Relaxed structures: Pbam Pb3O4(100) on P-3m1 SrZn2P2(0001)

2 cells of Pb3O4(100) on 5 of SrZn2P2(0001), with [001] along [1-100]; the film is strained by +2.9% and +2.4% in the plane and −1.4% along its normal. The learned potential PET-MAD placed the film on the substrate, for up to three pairs of terminations. DFT then relaxed up to 6 Å on each side of the interface, with the rest of the substrate held and the rest of the film rigid, and the same atoms of each slab alone.

The interface (56 O, 40 P, 42 Pb, 20 Sr and 40 Zn atoms), relaxed in r2SCAN+rVV10:
198
Lattice="0 7.0461 0 -10.1701 -3.523 0 0 0 64" pbc="T T F"
Zn -8.138 -2.347 6.879
Zn -6.104 1.176 6.879
Zn -2.036 1.176 6.879
Zn -4.07 4.699 6.879
Zn -0.002 4.699 6.879
P -6.105 -1.174 7.226
P -8.139 2.349 7.226
P -4.071 2.349 7.226
P -0.003 2.349 7.226
P -2.037 5.872 7.226
Sr -8.138 0.001 9.292
Sr -4.07 0.001 9.292
Sr -0.002 0.001 9.292
Sr -6.104 3.524 9.292
Sr -2.036 3.524 9.292
P -8.137 -2.349 11.227
P -6.103 1.174 11.227
P -2.035 1.174 11.227
P -4.069 4.697 11.227
P -0.001 4.697 11.227
Zn -6.102 -1.174 11.891
Zn -8.136 2.349 11.891
Zn -4.068 2.349 11.891
Zn 0 2.349 11.891
Zn -2.034 5.872 11.891
Zn -8.136 -2.349 13.734
Zn -6.102 1.174 13.734
Zn -2.034 1.174 13.734
Zn -4.068 4.697 13.734
Zn 0 4.697 13.734
P -6.102 -1.174 14.401
P -8.136 2.349 14.401
P -4.068 2.349 14.401
P 0 2.349 14.401
P -2.034 5.872 14.401
Sr -8.136 0 16.352
Sr -4.068 0 16.352
Sr 0 0 16.352
Sr -6.102 3.523 16.352
Sr -2.034 3.523 16.352
P -8.136 -2.349 18.303
P -6.102 1.174 18.303
P -2.034 1.174 18.303
P -4.068 4.697 18.303
P 0 4.697 18.303
Zn -6.102 -1.174 18.97
Zn -8.136 2.349 18.97
Zn -4.068 2.349 18.97
Zn 0 2.349 18.97
Zn -2.034 5.872 18.97
Zn -8.136 -2.349 20.813
Zn -6.102 1.174 20.813
Zn -2.034 1.174 20.813
Zn -4.068 4.697 20.813
Zn 0 4.697 20.813
P -6.102 -1.174 21.48
P -8.136 2.349 21.48
P -4.068 2.349 21.48
P 0 2.349 21.48
P -2.034 5.872 21.48
Sr -8.136 0 23.431
Sr -4.068 0 23.431
Sr 0 0 23.431
Sr -6.102 3.523 23.431
Sr -2.034 3.523 23.431
P -8.136 -2.349 25.382
P -6.102 1.174 25.382
P -2.034 1.174 25.382
P -4.068 4.697 25.382
P 0 4.697 25.382
Zn -6.102 -1.174 26.049
Zn -8.136 2.349 26.049
Zn -4.068 2.349 26.049
Zn 0 2.349 26.049
Zn -2.034 5.872 26.049
Zn -8.136 -2.349 27.892
Zn -6.102 1.174 27.892
Zn -2.034 1.174 27.892
Zn -4.068 4.697 27.892
Zn 0 4.697 27.892
P -6.104 -1.178 28.548
P -8.144 2.355 28.536
P -0.004 2.353 28.54
P -4.068 2.337 28.563
P -2.046 5.867 28.562
Sr -8.133 0.038 30.514
Sr -0.022 0.027 30.504
Sr -6.113 3.504 30.523
Sr -2.021 3.484 30.531
Sr -4.11 -0.041 30.559
P -8.15 -2.335 32.301
P -0.047 4.729 32.423
P -6.138 1.152 32.502
P -4.051 4.654 32.629
P -1.989 1.192 32.775
Zn -4.095 2.282 32.917
Zn -2.051 5.862 32.91
Zn -6.175 -1.298 33.126
Zn -9.983 -1.064 33.11
Zn -8.251 2.449 33.065
O -9.253 -0.64 35.049
O -8.965 2.823 34.983
O -6.338 -2.124 35.067
O -6.298 1.206 35.421
Pb -8.275 -2.35 36.004
Pb -1.256 2.896 36.043
Pb -1.179 6.37 36.005
Pb -5.245 3.099 36.082
Pb -8.249 1.133 36.188
Pb -5.163 -0.493 36.298
O -0.124 1.084 36.944
O -0.029 4.673 37.104
O -7.374 -0.635 37.247
O -7.297 3.086 37.198
O -2.239 -0.641 38.26
O -2.234 2.878 38.293
O -5.098 1.109 38.41
O -5.088 4.653 38.422
Pb -3.138 1.118 39.394
Pb -0.007 2.881 39.386
Pb -3.133 4.642 39.39
Pb -0.009 6.412 39.368
Pb -6.261 2.893 39.467
Pb -6.271 -0.645 39.553
O -1.182 1.124 40.386
O -1.182 4.647 40.386
O -4.019 -0.648 40.496
O -4.019 2.875 40.496
O -9.094 -0.651 41.661
O -9.094 2.872 41.661
O -6.266 1.123 41.774
O -6.266 4.647 41.774
Pb -1.165 2.885 42.707
Pb -1.165 6.408 42.707
Pb -8.204 -2.404 42.761
Pb -5.077 -0.641 42.81
Pb -8.204 1.119 42.761
Pb -5.077 2.882 42.81
O -10.143 -2.408 43.748
O -10.143 1.115 43.748
O -7.31 -0.635 43.861
O -7.31 2.888 43.861
O -2.226 -0.632 45.021
O -2.226 2.891 45.021
O -5.06 1.116 45.131
O -5.06 4.639 45.131
Pb -10.162 -0.64 46.064
Pb -3.121 1.119 46.119
Pb -10.162 2.883 46.064
Pb -3.121 4.643 46.119
Pb -6.256 -0.638 46.167
Pb -6.256 2.885 46.167
O -1.182 1.124 47.102
O -1.182 4.647 47.102
O -4.019 -0.648 47.212
O -4.019 2.875 47.212
O -9.094 -0.651 48.377
O -9.094 2.872 48.377
O -6.266 1.123 48.49
O -6.266 4.647 48.49
Pb -1.165 2.885 49.423
Pb -1.165 6.408 49.423
Pb -8.204 -2.404 49.477
Pb -5.077 -0.641 49.526
Pb -8.204 1.119 49.477
Pb -5.077 2.882 49.526
O -10.143 -2.408 50.464
O -10.143 1.115 50.464
O -7.31 -0.635 50.577
O -7.31 2.888 50.577
O -2.226 -0.632 51.737
O -2.226 2.891 51.737
O -5.06 1.116 51.847
O -5.06 4.639 51.847
Pb -10.155 -0.639 52.806
Pb -3.113 1.124 52.835
Pb -10.155 2.884 52.806
Pb -3.113 4.647 52.835
Pb -6.258 -0.64 52.852
Pb -6.258 2.883 52.852
O -1.19 1.122 53.829
O -1.19 4.645 53.829
O -4.026 -0.644 53.928
O -4.026 2.879 53.928
O -9.094 -0.642 55.081
O -9.094 2.881 55.081
O -6.137 1.111 55.165
O -6.137 4.634 55.165
Pb -8.1 -2.408 56.234
Pb -5.038 -0.652 56.152
Pb -8.1 1.115 56.234
Pb -5.038 2.871 56.152
Pb -0.934 2.879 56.214
Pb -0.934 6.402 56.214
O -10.027 -2.405 57.129
O -7.165 -0.647 57.13
O -10.027 1.118 57.129
O -7.165 2.876 57.13

The strained slab of Pbam Pb3O4(100) alone (56 O and 42 Pb atoms), relaxed in r2SCAN+rVV10:
98
Lattice="0 7.0461 0 -10.1701 -3.523 0 0 0 35.84" pbc="T T F"
O -9.246 -0.64 6.917
O -6.413 1.121 6.914
O -9.246 2.882 6.917
O -6.415 4.644 6.915
Pb -8.323 -2.402 7.83
Pb -5.334 -0.639 7.839
Pb -8.322 1.121 7.83
Pb -5.333 2.884 7.839
Pb -1.194 2.882 7.857
Pb -1.194 6.405 7.857
O -0.118 1.12 8.873
O -0.116 4.643 8.872
O -7.329 -0.643 8.976
O -7.328 2.882 8.975
O -2.231 -0.646 10.116
O -2.231 2.877 10.116
O -5.067 1.112 10.214
O -5.067 4.635 10.214
Pb -3.141 1.113 11.197
Pb -0.016 2.878 11.175
Pb -3.141 4.636 11.197
Pb -0.016 6.401 11.175
Pb -6.256 -0.65 11.254
Pb -6.256 2.873 11.254
O -1.197 1.119 12.189
O -1.197 4.642 12.189
O -4.035 -0.653 12.298
O -4.035 2.87 12.298
O -9.11 -0.656 13.463
O -9.11 2.867 13.463
O -6.282 1.118 13.577
O -6.282 4.642 13.577
Pb -1.181 2.88 14.509
Pb -1.181 6.403 14.509
Pb -8.219 -2.409 14.564
Pb -5.093 -0.646 14.613
Pb -8.219 1.114 14.564
Pb -5.093 2.877 14.613
O -10.158 -2.413 15.551
O -10.158 1.11 15.551
O -7.325 -0.64 15.664
O -7.325 2.883 15.664
O -2.241 -0.637 16.823
O -2.241 2.886 16.823
O -5.076 1.111 16.934
O -5.076 4.634 16.934
Pb -3.137 1.114 17.921
Pb -0.007 2.878 17.866
Pb -3.137 4.638 17.921
Pb -0.007 6.401 17.866
Pb -6.271 -0.643 17.969
Pb -6.271 2.88 17.969
O -1.197 1.119 18.905
O -1.197 4.642 18.905
O -4.035 -0.653 19.014
O -4.035 2.87 19.014
O -9.11 -0.656 20.179
O -9.11 2.867 20.179
O -6.282 1.118 20.293
O -6.282 4.642 20.293
Pb -1.181 2.88 21.225
Pb -1.181 6.403 21.225
Pb -8.219 -2.409 21.279
Pb -5.093 -0.646 21.329
Pb -8.219 1.114 21.279
Pb -5.093 2.877 21.329
O -10.158 -2.413 22.267
O -10.158 1.11 22.267
O -7.325 -0.64 22.379
O -7.325 2.883 22.379
O -2.241 -0.637 23.539
O -2.241 2.886 23.539
O -5.076 1.111 23.65
O -5.076 4.634 23.65
Pb -3.129 1.119 24.638
Pb -0.001 2.879 24.608
Pb -3.129 4.642 24.638
Pb -0.001 6.402 24.608
Pb -6.273 -0.645 24.654
Pb -6.273 2.878 24.654
O -1.205 1.117 25.631
O -1.205 4.64 25.631
O -4.041 -0.649 25.73
O -4.041 2.874 25.73
O -9.109 -0.647 26.884
O -9.109 2.876 26.884
O -6.152 1.106 26.968
O -6.152 4.629 26.968
Pb -8.115 -2.413 28.036
Pb -5.053 -0.657 27.954
Pb -8.115 1.11 28.036
Pb -5.053 2.866 27.954
Pb -0.949 2.874 28.016
Pb -0.949 6.397 28.016
O -10.042 -2.41 28.931
O -7.181 -0.652 28.933
O -10.042 1.113 28.931
O -7.181 2.871 28.933
